Relaxed structures: R-3 CaSnO3(0001) on Pmc21 AlInN2(010) [wurtzite (10-10)]

2 cells of CaSnO3(0001) on 3 of AlInN2(010), with [1-210] along [001]; the film is strained by +3.5% and −2.5% in the plane and −0.3% along its normal. The learned potential PET-MAD placed the film on the substrate, for up to three pairs of terminations. DFT then relaxed up to 6 Å on each side of the interface, with the rest of the substrate held and the rest of the film rigid, and the same atoms of each slab alone.

The interface (24 Al, 16 Ca, 24 In, 48 N, 48 O and 16 Sn atoms), relaxed in r2SCAN+rVV10:
176
Lattice="0 5.3682 0 -9.8641 0 0 0 0 56" pbc="T T F"
N -6.577 3.134 7.257
N -3.288 3.134 7.257
N 0 3.134 7.257
In -6.578 5.17 7.416
In -3.29 5.17 7.416
In -0.002 5.17 7.416
Al -8.22 2.661 8.041
Al -4.932 2.661 8.041
Al -1.644 2.661 8.041
N -8.222 0.783 8.28
N -4.934 0.783 8.28
N -1.646 0.783 8.28
N -8.221 3.475 9.805
N -4.933 3.475 9.805
N -1.645 3.475 9.805
Al -8.22 5.346 10.021
Al -4.932 5.346 10.021
Al -1.644 5.346 10.021
N -6.577 0.509 10.836
N -3.289 0.509 10.836
N -0.001 0.509 10.836
In -6.577 2.694 10.9
In -3.289 2.694 10.9
In -0.001 2.694 10.9
In -6.576 5.364 12.931
In -3.288 5.364 12.931
In 0 5.364 12.931
N -6.576 3.183 13.01
N -3.288 3.183 13.01
N 0 3.183 13.01
Al -8.22 2.673 13.874
Al -4.932 2.673 13.874
Al -1.644 2.673 13.874
N -8.22 0.796 14.026
N -4.932 0.796 14.026
N -1.644 0.796 14.026
N -8.22 3.481 15.57
N -4.932 3.481 15.57
N -1.644 3.481 15.57
Al -8.22 5.357 15.722
Al -4.932 5.357 15.722
Al -1.644 5.357 15.722
N -6.576 0.499 16.586
N -3.288 0.499 16.586
N 0 0.499 16.586
In -6.576 2.68 16.666
In -3.288 2.68 16.666
In 0 2.68 16.666
In -6.576 5.364 18.693
In -3.288 5.364 18.693
In 0 5.364 18.693
N -6.576 3.183 18.772
N -3.288 3.183 18.772
N 0 3.183 18.772
Al -8.22 2.673 19.636
Al -4.932 2.673 19.636
Al -1.644 2.673 19.636
N -8.22 0.796 19.788
N -4.932 0.796 19.788
N -1.644 0.796 19.788
N -8.22 3.481 21.332
N -4.932 3.481 21.332
N -1.644 3.481 21.332
Al -8.22 5.357 21.485
Al -4.932 5.357 21.485
Al -1.644 5.357 21.485
N -6.576 0.499 22.348
N -3.288 0.499 22.348
N 0 0.499 22.348
In -6.576 2.68 22.428
In -3.288 2.68 22.428
In 0 2.68 22.428
In -6.542 5.359 24.434
In -0.033 5.357 24.433
In -3.287 0.007 24.469
N -3.283 3.189 24.543
N -9.856 3.184 24.55
N -6.584 3.184 24.551
N -8.22 0.777 25.432
Al -8.223 2.653 25.42
Al -4.933 2.663 25.381
Al -1.635 2.659 25.393
N -4.932 0.793 25.551
N -1.643 0.787 25.551
N -4.963 3.483 27.097
N -1.596 3.471 27.116
Al -8.225 5.345 27.098
N -8.224 3.393 27.232
Al -4.956 5.367 27.299
Al -1.616 5.362 27.297
N -9.794 0.365 28.026
N -6.65 0.38 28.025
N -3.286 0.581 28.092
In -6.501 2.441 28.134
In -3.286 2.754 28.077
In -0.065 2.422 28.189
Ca -8.194 4.429 29.684
Ca -3.314 0.967 30.368
O -3.283 3.306 30.407
O -6.385 3.004 30.461
O -0.117 3.003 30.498
O -5.329 0.236 30.614
O -1.259 0.395 30.685
O -8.297 0.785 30.808
Sn -1.599 4 31.528
Sn -6.625 1.349 31.681
Sn -4.975 4.006 31.752
Sn -9.829 1.359 31.939
O -3.238 4.768 32.648
O -5.131 2.288 32.824
O -1.495 2.421 32.86
O -8.122 2.027 33.043
O -0.291 4.952 32.987
O -6.346 5.074 32.974
Ca -3.303 1.35 33.872
Ca -8.216 4.119 33.852
Ca -1.552 4.028 34.734
Ca -6.535 1.358 34.771
O -8.347 0.323 35.684
O -4.603 0.475 35.668
O -1.7 0.76 35.669
O -3.415 3.007 35.684
O -9.535 3.159 35.668
O -6.632 3.444 35.669
Sn -9.842 1.388 36.639
Sn -4.91 4.072 36.639
Sn -3.223 1.397 37.026
Sn -8.155 4.081 37.026
O -1.501 2.026 37.997
O -8.462 2.311 37.998
O -4.718 2.462 37.98
O -6.433 4.71 37.997
O -3.53 4.995 37.998
O -9.65 5.146 37.98
Ca -6.556 1.416 38.923
Ca -1.624 4.101 38.923
Ca -9.797 1.369 39.812
Ca -4.865 4.053 39.812
O -7.891 0.475 40.737
O -4.988 0.76 40.738
O -2.959 3.159 40.737
O -0.056 3.444 40.738
O -1.771 0.323 40.753
O -6.703 3.007 40.753
Sn -3.266 1.388 41.708
Sn -8.198 4.072 41.708
Sn -6.511 1.397 42.096
Sn -1.579 4.081 42.096
O -8.006 2.462 43.05
O -3.074 5.146 43.05
O -4.789 2.026 43.066
O -1.886 2.311 43.067
O -9.721 4.71 43.066
O -6.818 4.995 43.067
Ca -9.844 1.416 43.993
Ca -4.912 4.101 43.993
Ca -3.199 1.384 44.877
Ca -8.131 4.068 44.877
O -5.044 0.379 45.817
O -1.304 0.491 45.815
O -8.216 0.767 45.834
O -0.112 3.063 45.817
O -6.236 3.175 45.815
O -3.284 3.451 45.834
Sn -6.516 1.433 46.89
Sn -1.583 4.117 46.89
Sn -9.764 1.44 47.105
Sn -4.832 4.124 47.105
O -8.102 2.098 48.129
O -5.095 2.387 48.121
O -1.368 2.456 48.113
O -3.17 4.782 48.129
O -6.3 5.141 48.113
O -0.163 5.071 48.121
Ca -3.207 1.498 48.766
Ca -8.139 4.182 48.766

The strained slab of R-3 CaSnO3(0001) alone (16 Ca, 48 O and 16 Sn atoms), relaxed in r2SCAN+rVV10:
80
Lattice="0 5.3682 0 -9.8641 0 0 0 0 32" pbc="T T F"
Ca -3.272 1.274 6.653
Ca -8.204 3.958 6.653
O -5.127 0.314 7.242
O -1.372 0.38 7.234
O -8.242 0.684 7.234
O -0.196 2.998 7.241
O -6.304 3.064 7.234
O -3.31 3.369 7.235
Sn -6.58 1.337 8.261
Sn -1.648 4.021 8.261
Sn -9.831 1.345 8.468
Sn -4.899 4.029 8.469
O -8.132 2.022 9.52
O -5.173 2.288 9.545
O -1.442 2.394 9.542
O -3.2 4.706 9.52
O -0.241 4.972 9.545
O -6.375 5.078 9.542
Ca -3.285 1.395 10.499
Ca -8.217 4.079 10.499
Ca -6.503 1.356 11.382
Ca -1.571 4.04 11.381
O -8.339 0.324 12.315
O -4.595 0.476 12.3
O -1.692 0.762 12.3
O -3.407 3.008 12.315
O -9.527 3.16 12.3
O -6.624 3.446 12.3
Sn -9.834 1.39 13.27
Sn -4.902 4.074 13.27
Sn -3.214 1.399 13.658
Sn -8.146 4.083 13.658
O -1.493 2.027 14.628
O -8.454 2.312 14.629
O -4.71 2.463 14.612
O -6.425 4.711 14.628
O -3.522 4.996 14.629
O -9.642 5.147 14.612
Ca -6.547 1.418 15.555
Ca -1.615 4.102 15.555
Ca -9.789 1.371 16.443
Ca -4.857 4.055 16.443
O -1.763 0.324 17.385
O -7.883 0.476 17.369
O -4.979 0.762 17.37
O -6.695 3.008 17.385
O -2.95 3.16 17.369
O -0.048 3.446 17.37
Sn -3.258 1.39 18.34
Sn -8.19 4.074 18.34
Sn -6.502 1.399 18.727
Sn -1.57 4.083 18.727
O -4.781 2.027 19.698
O -1.877 2.312 19.699
O -7.998 2.463 19.681
O -9.713 4.711 19.698
O -6.81 4.996 19.699
O -3.066 5.147 19.681
Ca -9.835 1.418 20.624
Ca -4.903 4.102 20.624
Ca -3.19 1.386 21.508
Ca -8.123 4.07 21.508
O -5.036 0.381 22.449
O -1.296 0.493 22.447
O -0.103 3.065 22.449
O -6.228 3.177 22.447
O -8.208 0.768 22.466
O -3.276 3.452 22.466
Sn -6.507 1.435 23.522
Sn -1.575 4.119 23.522
Sn -9.756 1.442 23.736
Sn -4.824 4.126 23.736
O -1.359 2.458 24.745
O -6.291 5.142 24.745
O -8.093 2.1 24.761
O -5.087 2.389 24.753
O -3.161 4.784 24.761
O -0.154 5.073 24.753
Ca -3.198 1.499 25.397
Ca -8.13 4.183 25.397
